Relaxed structures: Cs2ZnP2Se6

In Cs2ZnP2Se6, one Se atom in 24 (site 1 of 6) was replaced by Cl, As or I. All runs used one cell of 44 atoms, in which the atoms and the lattice relaxed.

Cs2ZnP2Se6 (P-1), relaxed in PBEsol:
{"group": "P-1", "cell": {"a": 7.633, "b": 7.712, "c": 12.543, "alpha": 104.58, "beta": 95.57, "gamma": 109.96}, "sites": [["Cs", "2i", 0.1015, 0.2582, 0.402], ["Cs", "2i", 0.2003, 0.4078, 0.105], ["P", "2i", 0.3478, 0.8906, 0.972], ["P", "2i", 0.411, 0.839, 0.4625], ["Se", "2i", 0.1341, 0.7815, 0.3689], ["Se", "2i", 0.2127, 0.0302, 0.8733], ["Se", "2i", 0.2442, 0.8953, 0.132], ["Se", "2i", 0.3275, 0.6113, 0.8721], ["Se", "2i", 0.4015, 0.7272, 0.6095], ["Se", "2i", 0.4127, 0.2603, 0.6501], ["Zn", "2i", 0.4458, 0.0355, 0.752]]}

Cs2ZnP2Se6 (P-1), relaxed in HSE06:
{"group": "P-1", "cell": {"a": 7.941, "b": 7.961, "c": 12.845, "alpha": 97.01, "beta": 104.34, "gamma": 109.43}, "sites": [["Cs", "2i", 0.2611, 0.1016, 0.4086], ["Cs", "2i", 0.405, 0.2025, 0.0982], ["P", "2i", 0.1058, 0.6456, 0.0294], ["P", "2i", 0.1549, 0.5861, 0.5374], ["Se", "2i", 0.0222, 0.226, 0.8668], ["Se", "2i", 0.0937, 0.7491, 0.8768], ["Se", "2i", 0.2081, 0.8549, 0.6255], ["Se", "2i", 0.2527, 0.4269, 0.6505], ["Se", "2i", 0.2655, 0.5844, 0.3958], ["Se", "2i", 0.3787, 0.6646, 0.1198], ["Zn", "2i", 0.0286, 0.4545, 0.7509]]}

Cl substituting for Se (site 1 of 6) in Cs2ZnP2Se6 (P-1), 1 in 24, spin-polarized, relaxed in PBEsol:
44
Lattice="-5.081 -7.3005 -0.0146 10.2049 -7.0929 0.0109 -3.7978 3.4063 11.8952" pbc="T T T"
P -0.436 -6.541 0.335
P 7.208 -6.481 0.332
Cs 5.366 -11.839 1.255
Cs 2.881 -4.643 1.274
Se 0.836 -7.931 1.504
Se 8.476 -7.86 1.529
Se -1.148 -4.882 1.492
Se 6.516 -4.821 1.497
Se -3.122 -8.477 1.563
Se 4.506 -8.358 1.578
Zn -1.076 -8.437 2.941
Zn 6.56 -8.342 2.962
Se -3.043 -3.322 4.127
Cl 3.444 -10.55 4.18
Se 4.712 -3.162 4.153
Se 1.115 -2.877 4.378
Se -1.677 -6.744 4.651
Se 6.045 -6.648 4.689
Cs -0.344 0.478 4.739
Cs 2.288 -7.163 4.767
P 2.968 -2.863 5.484
P -4.626 -2.844 5.594
P -1.663 -8.128 6.385
P 6.18 -7.949 6.493
Cs 1.764 -11.307 7.025
Cs -0.846 -4.094 7.065
Se 3.009 -4.256 7.207
Se -4.628 -4.29 7.272
Se 0.183 -8.068 7.51
Se -2.186 -0.646 7.603
Se -3.405 -7.836 7.726
Se 4.382 -7.646 7.778
Zn 2.374 -2.579 8.927
Zn -5.245 -2.598 8.979
Se -3.197 -2.575 10.345
Se 4.413 -2.529 10.318
Se -5.216 -6.166 10.385
Se 2.418 -6.133 10.438
Se -7.181 -3.117 10.364
Se 0.457 -3.078 10.372
Cs -1.59 -6.358 10.618
Cs -4.114 0.894 10.654
P -5.914 -4.504 11.554
P 1.73 -4.447 11.57

Cl substituting for Se (site 1 of 6) in Cs2ZnP2Se6 (P-1), 1 in 24, spin-polarized, relaxed in HSE06:
44
Lattice="-5.3407 -7.6034 0.0294 10.6005 -7.2995 0.0046 -3.9795 3.4668 12.1135" pbc="T T T"
P 7.429 -6.706 0.338
P -0.542 -6.805 0.38
Cs 3 -4.763 1.237
Cs 5.539 -12.236 1.255
Se 6.718 -5.015 1.419
Se -3.27 -8.697 1.547
Se -1.276 -5.118 1.458
Se 4.701 -8.554 1.557
Se 0.686 -8.157 1.622
Se 8.67 -8.037 1.599
Zn -1.272 -8.697 3.047
Zn 6.726 -8.558 3.029
Se -3.257 -3.368 4.204
Se 4.777 -3.166 4.2
Cl 3.598 -10.936 4.377
Se 1.208 -2.94 4.518
Cs 2.336 -7.538 4.924
Se -1.945 -7.095 4.857
Se 6.124 -6.956 4.856
Cs -0.403 0.454 4.898
P 3.075 -2.92 5.577
P -4.782 -2.973 5.726
P -1.84 -8.509 6.548
P 6.331 -8.277 6.617
Cs 1.729 -11.732 7.122
Cs -0.861 -4.275 7.132
Se 3.177 -4.345 7.256
Se -4.73 -4.427 7.363
Se 0.034 -8.435 7.601
Se -2.41 -0.779 7.667
Se -3.53 -8.27 7.943
Se 4.585 -8.035 7.955
Zn 2.509 -2.754 9.085
Zn -5.428 -2.818 9.167
Se -7.407 -3.37 10.537
Se 0.552 -3.297 10.525
Se -3.426 -2.833 10.644
Se 4.511 -2.75 10.578
Se -5.462 -6.404 10.708
Se 2.492 -6.336 10.736
Cs -1.757 -6.665 10.916
Cs -4.347 0.836 10.935
P -6.18 -4.715 11.797
P 1.786 -4.623 11.791

As substituting for Se (site 1 of 6) in Cs2ZnP2Se6 (P-1), 1 in 24, spin-polarized, relaxed in PBEsol:
44
Lattice="-4.7094 -7.2228 -0.0595 10.3609 -7.6291 0.0494 -3.8186 3.6378 11.9215" pbc="T T T"
P 7.279 -6.921 0.282
P -0.11 -6.631 0.267
Cs 5.942 -12.128 1.032
Cs 3.109 -4.753 1.143
Se 8.606 -8.309 1.439
Se 1.251 -7.988 1.393
Se -0.847 -5.044 1.522
Se 6.633 -5.327 1.608
Se 2.015 -1.438 1.604
Se 4.514 -9.202 2.494
Zn -0.614 -8.546 2.882
Zn 6.869 -8.731 3.054
Se 4.833 -3.327 4.179
Se -2.638 -3.121 4.173
As 4.02 -10.53 4.367
Se 1.244 -3.058 4.402
Se -1.182 -6.817 4.558
Se 6.441 -6.963 4.743
Cs 2.577 -6.872 4.737
Cs -0.172 0.284 4.7
P 3.088 -3.005 5.529
P -4.362 -2.773 5.5
P -1.158 -8.17 6.325
P 6.423 -8.368 6.468
Cs 1.96 -11.534 7.242
Se -4.551 -4.179 7.204
Cs -0.718 -4.219 7.186
Se 3.06 -4.352 7.314
Se 0.685 -8.13 7.445
Se -2.109 -0.752 7.549
Se 4.616 -8.087 7.729
Se -2.893 -7.812 7.658
Zn -5.056 -2.465 8.941
Zn 2.501 -2.604 8.982
Se 2.644 -6.089 10.178
Se -0.175 -9.795 10.312
Se -4.873 -5.974 10.275
Se -2.995 -2.351 10.269
Se 0.609 -3.124 10.395
Se -6.925 -3.012 10.417
Cs -1.26 -6.438 10.72
Cs -4.15 0.986 10.704
P -5.584 -4.389 11.542
P 1.776 -4.652 11.587

I substituting for Se (site 1 of 6) in Cs2ZnP2Se6 (P-1), 1 in 24, spin-polarized, relaxed in PBEsol:
44
Lattice="-5.1201 -7.3293 -0.0152 10.2395 -7.0898 -0.3047 -4.0478 3.5737 12.0627" pbc="T T T"
P 7.259 -6.489 0.083
P -0.409 -6.64 0.297
Cs 5.49 -11.876 0.884
Cs 2.937 -4.684 1.091
Se 4.517 -8.374 1.255
Se 8.48 -7.892 1.299
Se 6.559 -4.828 1.257
Se -3.169 -8.513 1.451
Se 0.814 -8.065 1.488
Se -1.093 -4.976 1.477
Zn 6.525 -8.329 2.71
Zn -1.149 -8.497 2.881
I 3.014 -10.279 3.757
Se 4.49 -3.214 4.138
Se -3.194 -3.311 4.226
Se 6.003 -6.608 4.413
Se 0.902 -2.744 4.367
Se -1.761 -6.734 4.512
Cs 2.062 -6.682 4.692
Cs -0.462 0.578 4.809
P 2.765 -2.775 5.455
P -4.788 -2.773 5.676
P 6.105 -7.893 6.233
P -1.775 -8.068 6.287
Cs 1.487 -11.399 6.984
Cs -1.022 -4.113 7.068
Se 2.77 -4.108 7.232
Se 0.091 -8.083 7.373
Se -4.831 -4.199 7.379
Se 4.329 -7.506 7.528
Se -3.472 -7.628 7.647
Se -2.291 -0.668 7.656
Zn 2.217 -2.35 8.876
Zn -5.42 -2.482 9.061
Se 2.19 -5.915 10.257
Se 0.275 -2.825 10.281
Se 4.26 -2.345 10.268
Se -7.375 -2.952 10.445
Se -5.488 -6.049 10.454
Se -3.401 -2.497 10.487
Cs -1.843 -6.176 10.657
Cs -4.387 0.998 10.871
P 1.524 -4.249 11.441
P -6.16 -4.384 11.636

I substituting for Se (site 1 of 6) in Cs2ZnP2Se6 (P-1), 1 in 24, spin-polarized, relaxed in HSE06:
44
Lattice="-5.3871 -7.6535 0.0534 10.6506 -7.3147 -0.3162 -4.2632 3.6213 12.2711" pbc="T T T"
P 7.485 -6.744 0.109
P -0.523 -6.914 0.356
Cs 5.701 -12.302 0.882
Cs 3.085 -4.813 1.036
Se 4.709 -8.586 1.24
Se 6.767 -5.057 1.199
Se -3.33 -8.737 1.439
Se 8.671 -8.108 1.383
Se -1.224 -5.224 1.462
Se 0.644 -8.31 1.61
Zn 6.682 -8.576 2.785
Zn -1.365 -8.774 2.992
I 3.188 -10.698 3.952
Se 4.572 -3.216 4.155
Se -3.407 -3.363 4.31
Se 1.008 -2.845 4.501
Se 6.063 -6.943 4.585
Se -2.039 -7.113 4.75
Cs 2.055 -7.058 4.886
Cs -0.537 0.514 4.977
P 2.89 -2.854 5.53
P -4.963 -2.93 5.805
P 6.243 -8.257 6.356
P -1.966 -8.49 6.473
Cs 1.434 -11.853 7.102
Cs -1.052 -4.274 7.133
Se 2.965 -4.234 7.253
Se -0.079 -8.485 7.498
Se -4.917 -4.366 7.472
Se 4.515 -7.951 7.705
Se -2.543 -0.797 7.724
Se -3.629 -8.134 7.879
Zn 2.341 -2.577 9.026
Zn -5.616 -2.737 9.246
Se 0.353 -3.081 10.421
Se 4.33 -2.612 10.539
Se 2.237 -6.158 10.559
Se -7.627 -3.212 10.609
Se -5.777 -6.302 10.774
Se -3.658 -2.778 10.799
Cs -2.065 -6.536 10.977
Cs -4.691 0.926 11.154
P 1.548 -4.463 11.664
P -6.47 -4.609 11.876
